Relaxed structures from a DFT study of HfCl4 adsorbed on fluorinated rutile TiO2(110), with 5.2 terminal F and 5.2 bridging F per nm²

They can include metastable forms and reference structures, such as a clean host or a free molecule. Learned potentials proposed many of the starting structures, and made any amorphous part.

A slab (Cl4F12H12HfO72Ti36), relaxed in r2SCAN+rVV10 with the first 54 atoms held:
137
Lattice="10.9719 0 0 3.3121 10.4601 0 0 0 32" pbc="T T F"
H 0.694 0.504 5
H 3.074 2.247 5
H 5.455 3.991 5
H 7.835 5.734 5
H 10.216 7.477 5
H 12.597 9.221 5
H 6.2 1.511 5.433
O 2.484 1.582 5.391
O 4.865 3.325 5.391
H 8.581 3.255 5.433
H 10.962 4.998 5.433
O 7.245 5.068 5.391
H 2.371 6.741 5.433
O 9.626 6.812 5.391
H 4.751 8.485 5.433
O 12.007 8.555 5.391
H 7.132 10.228 5.433
O 3.415 10.299 5.391
O 6.676 0.872 6.001
O 9.057 2.615 6.001
O 11.438 4.358 6.001
O 2.846 6.102 6.001
O 5.227 7.845 6.001
O 7.608 9.588 6.001
Ti 0 0 7.27
Ti 5.486 0 7.27
O 9.032 0.152 7.27
O 4.321 1.591 7.27
Ti 2.381 1.743 7.27
Ti 7.867 1.743 7.27
O 11.413 1.895 7.27
O 6.701 3.335 7.27
Ti 4.761 3.487 7.27
Ti 10.247 3.487 7.27
O 2.821 3.639 7.27
O 9.082 5.078 7.27
Ti 1.656 5.23 7.27
Ti 7.142 5.23 7.27
O 5.202 5.382 7.27
O 11.463 6.821 7.27
Ti 4.037 6.973 7.27
Ti 9.523 6.973 7.27
O 7.583 7.125 7.27
O 2.871 8.565 7.27
Ti 6.417 8.717 7.27
Ti 11.903 8.717 7.27
O 9.963 8.869 7.27
O 5.252 10.308 7.27
O 6.676 0.872 8.538
O 9.057 2.615 8.538
O 11.438 4.358 8.538
O 2.846 6.102 8.538
O 5.227 7.845 8.538
O 7.608 9.588 8.538
O 2.4 1.741 9.286
O 4.786 3.483 9.283
O 7.17 5.22 9.283
O 9.543 6.957 9.282
O 11.919 8.707 9.282
O 3.327 10.455 9.287
Ti 1.218 0.865 10.522
Ti 6.69 0.854 10.479
O 4.755 1.004 10.521
O 11.002 2.469 10.533
Ti 5.935 4.315 10.536
O 9.519 4.495 10.535
O 4.803 5.957 10.514
Ti 2.87 6.091 10.479
Ti 8.345 6.114 10.498
O 7.174 7.696 10.527
Ti 5.233 7.838 10.511
Ti 10.787 7.868 10.537
O 3.313 7.983 10.522
O 9.548 9.431 10.514
Ti 7.625 9.588 10.51
O 5.691 9.723 10.53
O 8.62 0.725 10.558
Ti 3.572 2.601 10.63
Ti 9.084 2.625 10.573
O 7.142 2.744 10.557
O 2.413 4.214 10.558
Ti 11.432 4.344 10.572
O 11.905 6.232 10.557
Ti 13.134 9.605 10.628
O 0.021 0.003 11.823
O 2.389 1.737 11.822
O 4.795 3.481 11.809
O 7.17 5.232 11.828
O 9.528 6.958 11.828
O 11.916 8.695 11.81
O 6.625 0.818 12.477
O 2.926 6.145 12.476
O 5.227 7.852 12.511
O 7.615 9.6 12.511
O 9.104 2.651 12.556
O 11.402 4.335 12.556
Ti 7.858 1.777 13.525
Ti 12.613 5.259 13.525
O 9.009 0.13 13.712
O 2.865 3.665 13.711
Ti 7.089 5.277 13.736
Ti 9.511 7.049 13.736
O 7.579 7.146 13.739
Ti 6.375 8.79 13.67
Ti 5.44 0.082 13.775
O 4.352 1.568 13.803
O 6.732 3.32 13.771
O 9.142 5.011 13.837
O 5.224 5.407 13.817
O 11.482 6.798 13.77
Ti 3.987 7.052 13.775
O 2.898 8.538 13.803
O 9.948 8.866 13.818
O 5.264 10.307 13.777
Ti 10.929 0.087 13.913
Ti 2.328 1.824 13.913
O 11.383 1.952 13.896
Ti 4.768 3.518 13.953
Ti 11.888 8.732 13.952
Ti 10.177 3.599 14.254
F 6.692 0.856 14.971
F 8.929 2.317 15.012
F 11.776 4.401 15.012
F 2.87 6.092 14.971
F 5.244 7.864 15.004
F 7.599 9.589 15.004
F 2.442 1.772 15.66
F 4.779 3.484 15.697
F 7.262 5.325 15.657
F 9.412 6.897 15.657
F 11.915 8.709 15.696
F 14.253 10.421 15.659
Cl 9.855 4.04 16.672
Hf 8.367 6.071 17.389
Cl 6.991 7.946 17.503
Cl 7.184 4.62 18.753
Cl 10.104 6.765 18.754

A slab (Cl4F12H12HfO72Ti36), relaxed in r2SCAN+rVV10 with the first 54 atoms held:
137
Lattice="10.9719 0 0 3.3121 10.4601 0 0 0 32" pbc="T T F"
H 0.694 0.504 5
H 3.074 2.247 5
H 5.455 3.991 5
H 7.835 5.734 5
H 10.216 7.477 5
H 12.597 9.221 5
H 6.2 1.511 5.433
O 2.484 1.582 5.391
O 4.865 3.325 5.391
H 8.581 3.255 5.433
H 10.962 4.998 5.433
O 7.245 5.068 5.391
H 2.371 6.741 5.433
O 9.626 6.812 5.391
H 4.751 8.485 5.433
O 12.007 8.555 5.391
H 7.132 10.228 5.433
O 3.415 10.299 5.391
O 6.676 0.872 6.001
O 9.057 2.615 6.001
O 11.438 4.358 6.001
O 2.846 6.102 6.001
O 5.227 7.845 6.001
O 7.608 9.588 6.001
Ti 0 0 7.27
Ti 5.486 0 7.27
O 9.032 0.152 7.27
O 4.321 1.591 7.27
Ti 2.381 1.743 7.27
Ti 7.867 1.743 7.27
O 11.413 1.895 7.27
O 6.701 3.335 7.27
Ti 4.761 3.487 7.27
Ti 10.247 3.487 7.27
O 2.821 3.639 7.27
O 9.082 5.078 7.27
Ti 1.656 5.23 7.27
Ti 7.142 5.23 7.27
O 5.202 5.382 7.27
O 11.463 6.821 7.27
Ti 4.037 6.973 7.27
Ti 9.523 6.973 7.27
O 7.583 7.125 7.27
O 2.871 8.565 7.27
Ti 6.417 8.717 7.27
Ti 11.903 8.717 7.27
O 9.963 8.869 7.27
O 5.252 10.308 7.27
O 6.676 0.872 8.538
O 9.057 2.615 8.538
O 11.438 4.358 8.538
O 2.846 6.102 8.538
O 5.227 7.845 8.538
O 7.608 9.588 8.538
O 2.405 1.735 9.287
O 4.781 3.474 9.284
O 7.165 5.22 9.279
O 9.545 6.963 9.278
O 11.93 8.71 9.279
O 3.34 10.453 9.28
O 8.619 0.722 10.53
Ti 6.681 0.852 10.504
O 4.759 0.999 10.541
O 11.004 2.466 10.529
Ti 9.059 2.602 10.497
O 7.141 2.741 10.543
O 2.41 4.207 10.526
Ti 11.448 4.337 10.504
O 9.524 4.485 10.544
O 4.79 5.952 10.529
Ti 2.848 6.087 10.504
O 11.902 6.228 10.541
O 7.171 7.696 10.529
Ti 5.232 7.829 10.497
O 3.31 7.971 10.544
O 9.551 9.439 10.525
Ti 7.613 9.573 10.505
O 5.693 9.718 10.543
Ti 1.158 0.824 10.561
Ti 3.559 2.582 10.557
Ti 5.933 4.324 10.587
Ti 8.31 6.062 10.565
Ti 10.686 7.801 10.573
Ti 13.06 9.543 10.578
O 2.405 1.737 11.846
O 4.774 3.477 11.823
O 7.156 5.22 11.814
O 9.539 6.965 11.816
O 11.916 8.706 11.816
O 3.332 10.455 11.816
O 6.684 0.849 12.52
O 9.082 2.596 12.51
O 11.473 4.339 12.522
O 2.86 6.07 12.52
O 5.247 7.833 12.51
O 7.633 9.578 12.521
Ti 7.934 1.658 13.701
Ti 10.312 3.407 13.704
Ti 1.723 5.148 13.743
Ti 4.103 6.893 13.7
Ti 6.493 8.623 13.707
Ti 8.87 10.37 13.738
O 9.031 0.161 13.757
O 4.354 1.551 13.82
Ti 2.443 1.668 13.846
O 11.423 1.909 13.79
O 6.741 3.292 13.788
O 2.821 3.65 13.808
O 9.119 5.034 13.784
O 5.204 5.395 13.768
O 11.502 6.78 13.799
O 7.583 7.131 13.764
O 2.91 8.524 13.778
O 9.964 8.878 13.779
O 5.297 10.277 13.809
Ti 4.821 3.419 13.905
Ti 7.199 5.154 13.905
Ti 9.586 6.897 13.902
Ti 11.969 8.648 13.909
Ti 3.371 10.393 13.893
F 6.724 0.849 15.009
F 9.078 2.594 15.005
F 11.419 4.353 15.009
F 2.872 6.118 15.009
F 5.247 7.828 15.005
F 7.628 9.536 15.01
F 9.51 6.986 15.648
F 14.24 10.457 15.635
F 2.394 1.762 15.698
F 4.796 3.53 15.656
F 7.143 5.249 15.652
F 11.904 8.738 15.654
Cl 4.776 0.914 17.416
Cl 2.303 4.288 17.431
Hf 2.846 2.09 18.029
Cl 1.005 0.741 18.35
Cl 3.431 2.51 20.215

A slab (Cl4F12H12HfO72Ti36), relaxed in r2SCAN+rVV10 with the first 54 atoms held:
137
Lattice="10.9719 0 0 3.3121 10.4601 0 0 0 32" pbc="T T F"
H 0.694 0.504 5
H 3.074 2.247 5
H 5.455 3.991 5
H 7.835 5.734 5
H 10.216 7.477 5
H 12.597 9.221 5
H 6.2 1.511 5.433
O 2.484 1.582 5.391
O 4.865 3.325 5.391
H 8.581 3.255 5.433
H 10.962 4.998 5.433
O 7.245 5.068 5.391
H 2.371 6.741 5.433
O 9.626 6.812 5.391
H 4.751 8.485 5.433
O 12.007 8.555 5.391
H 7.132 10.228 5.433
O 3.415 10.299 5.391
O 6.676 0.872 6.001
O 9.057 2.615 6.001
O 11.438 4.358 6.001
O 2.846 6.102 6.001
O 5.227 7.845 6.001
O 7.608 9.588 6.001
Ti 0 0 7.27
Ti 5.486 0 7.27
O 9.032 0.152 7.27
O 4.321 1.591 7.27
Ti 2.381 1.743 7.27
Ti 7.867 1.743 7.27
O 11.413 1.895 7.27
O 6.701 3.335 7.27
Ti 4.761 3.487 7.27
Ti 10.247 3.487 7.27
O 2.821 3.639 7.27
O 9.082 5.078 7.27
Ti 1.656 5.23 7.27
Ti 7.142 5.23 7.27
O 5.202 5.382 7.27
O 11.463 6.821 7.27
Ti 4.037 6.973 7.27
Ti 9.523 6.973 7.27
O 7.583 7.125 7.27
O 2.871 8.565 7.27
Ti 6.417 8.717 7.27
Ti 11.903 8.717 7.27
O 9.963 8.869 7.27
O 5.252 10.308 7.27
O 6.676 0.872 8.538
O 9.057 2.615 8.538
O 11.438 4.358 8.538
O 2.846 6.102 8.538
O 5.227 7.845 8.538
O 7.608 9.588 8.538
O 2.408 1.734 9.282
O 4.78 3.471 9.283
O 7.156 5.221 9.283
O 9.537 6.968 9.287
O 11.922 8.715 9.287
O 3.335 10.457 9.283
Ti 1.169 0.824 10.536
O 4.756 1.008 10.536
O 11.013 2.471 10.515
Ti 3.579 2.624 10.497
Ti 9.08 2.604 10.479
O 2.412 4.21 10.528
Ti 6.022 4.378 10.536
Ti 11.443 4.351 10.511
O 9.523 4.497 10.522
O 4.786 5.945 10.515
Ti 2.862 6.102 10.511
O 11.9 6.236 10.53
Ti 5.24 7.827 10.479
Ti 10.735 7.834 10.521
O 3.304 7.977 10.522
O 9.552 9.443 10.533
O 8.622 0.728 10.559
Ti 6.669 0.858 10.574
O 7.142 2.746 10.556
Ti 8.368 6.114 10.631
O 7.169 7.698 10.559
Ti 7.634 9.598 10.573
Ti 13.088 9.572 10.632
O 5.692 9.718 10.557
O 2.408 1.745 11.828
O 4.766 3.472 11.829
O 7.153 5.208 11.81
O 9.543 6.977 11.823
O 11.91 8.71 11.823
O 3.345 10.454 11.81
O 9.133 2.66 12.477
O 11.435 4.367 12.511
O 2.85 6.115 12.511
O 5.173 7.794 12.477
O 6.639 0.85 12.556
O 7.652 9.626 12.556
Ti 7.849 1.773 13.527
Ti 6.406 8.752 13.526
O 9.073 0.18 13.71
Ti 2.326 1.791 13.734
Ti 4.745 3.564 13.735
O 2.815 3.661 13.738
Ti 12.582 5.306 13.671
O 7.557 7.103 13.71
O 4.379 1.525 13.837
O 11.432 1.922 13.816
O 6.718 3.314 13.774
Ti 10.195 3.566 13.774
O 9.107 5.053 13.807
O 5.184 5.381 13.816
O 11.472 6.822 13.781
Ti 3.989 7.056 13.775
O 2.901 8.543 13.806
O 5.28 10.295 13.772
Ti 9.474 7.062 13.914
Ti 11.847 8.799 13.914
O 9.931 8.927 13.896
Ti 10.977 0.032 13.954
Ti 7.124 5.245 13.954
Ti 5.412 0.113 14.257
F 7.013 0.914 15.014
F 9.08 2.606 14.972
F 11.453 4.376 15.004
F 2.836 6.102 15.005
F 5.241 7.83 14.971
F 7.478 9.288 15.013
F 0.013 0.003 15.698
F 2.496 1.843 15.657
F 4.642 3.415 15.659
F 7.147 5.23 15.698
F 9.485 6.941 15.661
F 11.959 8.753 15.661
Cl 5.083 0.558 16.67
Hf 3.595 2.592 17.388
Cl 2.228 4.472 17.51
Cl 2.403 1.14 18.744
Cl 5.336 3.265 18.759

A slab (Cl4F12H12HfO72Ti36), relaxed in r2SCAN+rVV10 with the first 54 atoms held:
137
Lattice="10.9719 0 0 3.3121 10.4601 0 0 0 32" pbc="T T F"
H 0.694 0.504 5
H 3.074 2.247 5
H 5.455 3.991 5
H 7.835 5.734 5
H 10.216 7.477 5
H 12.597 9.221 5
H 6.2 1.511 5.433
O 2.484 1.582 5.391
O 4.865 3.325 5.391
H 8.581 3.255 5.433
H 10.962 4.998 5.433
O 7.245 5.068 5.391
H 2.371 6.741 5.433
O 9.626 6.812 5.391
H 4.751 8.485 5.433
O 12.007 8.555 5.391
H 7.132 10.228 5.433
O 3.415 10.299 5.391
O 6.676 0.872 6.001
O 9.057 2.615 6.001
O 11.438 4.358 6.001
O 2.846 6.102 6.001
O 5.227 7.845 6.001
O 7.608 9.588 6.001
Ti 0 0 7.27
Ti 5.486 0 7.27
O 9.032 0.152 7.27
O 4.321 1.591 7.27
Ti 2.381 1.743 7.27
Ti 7.867 1.743 7.27
O 11.413 1.895 7.27
O 6.701 3.335 7.27
Ti 4.761 3.487 7.27
Ti 10.247 3.487 7.27
O 2.821 3.639 7.27
O 9.082 5.078 7.27
Ti 1.656 5.23 7.27
Ti 7.142 5.23 7.27
O 5.202 5.382 7.27
O 11.463 6.821 7.27
Ti 4.037 6.973 7.27
Ti 9.523 6.973 7.27
O 7.583 7.125 7.27
O 2.871 8.565 7.27
Ti 6.417 8.717 7.27
Ti 11.903 8.717 7.27
O 9.963 8.869 7.27
O 5.252 10.308 7.27
O 6.676 0.872 8.538
O 9.057 2.615 8.538
O 11.438 4.358 8.538
O 2.846 6.102 8.538
O 5.227 7.845 8.538
O 7.608 9.588 8.538
O 2.402 1.739 9.285
O 4.781 3.473 9.284
O 7.163 5.223 9.28
O 9.545 6.964 9.279
O 11.928 8.713 9.28
O 3.339 10.451 9.281
O 8.62 0.724 10.531
Ti 6.684 0.852 10.503
O 4.76 1 10.538
O 11.005 2.467 10.531
Ti 3.566 2.586 10.542
Ti 9.061 2.605 10.501
O 7.141 2.744 10.544
O 2.408 4.206 10.531
Ti 11.447 4.339 10.505
O 9.522 4.485 10.538
O 4.789 5.953 10.53
Ti 2.85 6.089 10.501
O 11.903 6.229 10.537
O 7.171 7.697 10.532
Ti 5.235 7.83 10.503
O 3.31 7.973 10.545
O 9.55 9.439 10.531
Ti 7.612 9.576 10.506
O 5.691 9.717 10.538
Ti 1.157 0.824 10.562
Ti 5.94 4.329 10.595
Ti 8.314 6.065 10.562
Ti 10.688 7.801 10.58
Ti 13.06 9.542 10.577
O 0.013 0.004 11.82
O 2.415 1.716 11.838
O 4.768 3.486 11.82
O 7.162 5.217 11.816
O 9.54 6.962 11.817
O 11.92 8.702 11.817
O 6.685 0.86 12.515
O 9.086 2.607 12.518
O 11.453 4.348 12.521
O 2.856 6.079 12.518
O 5.246 7.84 12.515
O 7.622 9.581 12.524
O 9.017 0.161 13.736
Ti 7.937 1.657 13.702
Ti 10.312 3.412 13.724
Ti 1.716 5.154 13.724
O 5.21 5.408 13.737
Ti 4.107 6.887 13.703
Ti 6.482 8.636 13.725
Ti 8.865 10.381 13.725
O 4.373 1.565 13.803
Ti 2.441 1.673 13.819
O 11.443 1.93 13.79
O 6.732 3.297 13.812
O 2.793 3.629 13.792
O 9.116 5.039 13.804
O 11.501 6.786 13.804
O 7.583 7.141 13.772
O 2.91 8.532 13.812
O 9.96 8.882 13.773
O 5.274 10.259 13.801
Ti 4.819 3.422 13.898
Ti 7.198 5.163 13.913
Ti 9.578 6.907 13.91
Ti 11.96 8.651 13.914
Ti 3.367 10.392 13.895
F 6.723 0.844 15.006
F 9.08 2.587 15.012
F 11.437 4.37 15.015
F 2.876 6.08 15.013
F 5.25 7.801 15.007
F 7.627 9.572 15.018
F 10.851 0.123 15.625
F 4.696 3.649 15.628
F 2.498 1.595 15.674
F 7.119 5.268 15.657
F 9.513 6.999 15.656
F 11.886 8.76 15.658
Cl 5.002 1.378 17.545
Cl 5.261 9.609 17.547
Cl 1.345 3.188 17.827
Hf 2.722 1.296 17.996
Cl 2.805 1.184 20.294

A slab (Cl4F12H12HfO72Ti36), relaxed in r2SCAN+rVV10 with the first 54 atoms held:
137
Lattice="10.9719 0 0 3.3121 10.4601 0 0 0 32" pbc="T T F"
H 0.694 0.504 5
H 3.074 2.247 5
H 5.455 3.991 5
H 7.835 5.734 5
H 10.216 7.477 5
H 12.597 9.221 5
H 6.2 1.511 5.433
O 2.484 1.582 5.391
O 4.865 3.325 5.391
H 8.581 3.255 5.433
H 10.962 4.998 5.433
O 7.245 5.068 5.391
H 2.371 6.741 5.433
O 9.626 6.812 5.391
H 4.751 8.485 5.433
O 12.007 8.555 5.391
H 7.132 10.228 5.433
O 3.415 10.299 5.391
O 6.676 0.872 6.001
O 9.057 2.615 6.001
O 11.438 4.358 6.001
O 2.846 6.102 6.001
O 5.227 7.845 6.001
O 7.608 9.588 6.001
Ti 0 0 7.27
Ti 5.486 0 7.27
O 9.032 0.152 7.27
O 4.321 1.591 7.27
Ti 2.381 1.743 7.27
Ti 7.867 1.743 7.27
O 11.413 1.895 7.27
O 6.701 3.335 7.27
Ti 4.761 3.487 7.27
Ti 10.247 3.487 7.27
O 2.821 3.639 7.27
O 9.082 5.078 7.27
Ti 1.656 5.23 7.27
Ti 7.142 5.23 7.27
O 5.202 5.382 7.27
O 11.463 6.821 7.27
Ti 4.037 6.973 7.27
Ti 9.523 6.973 7.27
O 7.583 7.125 7.27
O 2.871 8.565 7.27
Ti 6.417 8.717 7.27
Ti 11.903 8.717 7.27
O 9.963 8.869 7.27
O 5.252 10.308 7.27
O 6.676 0.872 8.538
O 9.057 2.615 8.538
O 11.438 4.358 8.538
O 2.846 6.102 8.538
O 5.227 7.845 8.538
O 7.608 9.588 8.538
O 2.405 1.736 9.28
O 4.785 3.479 9.281
O 7.165 5.222 9.28
O 9.547 6.965 9.28
O 11.927 8.709 9.279
O 3.336 10.452 9.28
O 8.619 0.724 10.531
Ti 6.678 0.854 10.498
O 4.76 0.998 10.543
O 11 2.466 10.531
Ti 9.059 2.598 10.499
O 7.141 2.742 10.542
O 2.408 4.21 10.53
Ti 11.44 4.34 10.498
O 9.522 4.485 10.543
O 4.789 5.953 10.531
Ti 2.847 6.085 10.498
O 11.901 6.228 10.543
O 7.17 7.696 10.53
Ti 5.23 7.827 10.498
O 3.311 7.971 10.543
O 9.55 9.44 10.531
Ti 7.609 9.571 10.499
O 5.692 9.715 10.542
Ti 1.157 0.825 10.574
Ti 3.538 2.569 10.572
Ti 5.918 4.312 10.575
Ti 8.298 6.054 10.573
Ti 10.679 7.799 10.572
Ti 13.061 9.542 10.571
O 2.397 1.734 11.822
O 4.777 3.478 11.823
O 7.159 5.22 11.822
O 9.537 6.966 11.822
O 11.919 8.708 11.82
O 3.329 10.451 11.821
O 6.695 0.858 12.52
O 9.075 2.602 12.521
O 11.455 4.343 12.522
O 2.862 6.085 12.52
O 5.248 7.83 12.52
O 7.624 9.572 12.522
Ti 7.935 1.661 13.713
Ti 10.315 3.404 13.712
Ti 1.722 5.147 13.714
Ti 4.101 6.891 13.707
Ti 6.482 8.634 13.717
Ti 8.865 10.38 13.709
O 9.033 0.167 13.773
O 4.358 1.551 13.809
O 11.409 1.908 13.774
O 6.737 3.293 13.801
O 2.819 3.653 13.775
O 9.12 5.04 13.803
O 5.202 5.397 13.775
O 11.499 6.781 13.801
O 7.578 7.137 13.782
O 2.909 8.525 13.793
O 9.962 8.883 13.774
O 5.292 10.269 13.803
Ti 2.438 1.673 13.903
Ti 4.819 3.417 13.903
Ti 7.199 5.16 13.906
Ti 9.579 6.903 13.901
Ti 11.96 8.646 13.896
Ti 3.37 10.388 13.902
F 6.704 0.85 15.016
F 9.076 2.599 15.02
F 11.457 4.341 15.02
F 2.866 6.086 15.018
F 5.234 7.831 15.014
F 7.634 9.567 15.018
F 11.904 8.743 15.648
F 10.965 0.018 15.654
F 2.355 1.777 15.653
F 4.747 3.524 15.654
F 7.138 5.237 15.658
F 9.514 7.007 15.655
Cl 4.817 0.922 17.714
Cl 6.87 7.826 17.769
Cl 10.472 8.581 18.569
Hf 8.31 9.332 18.752
Cl 7.766 9.559 20.974
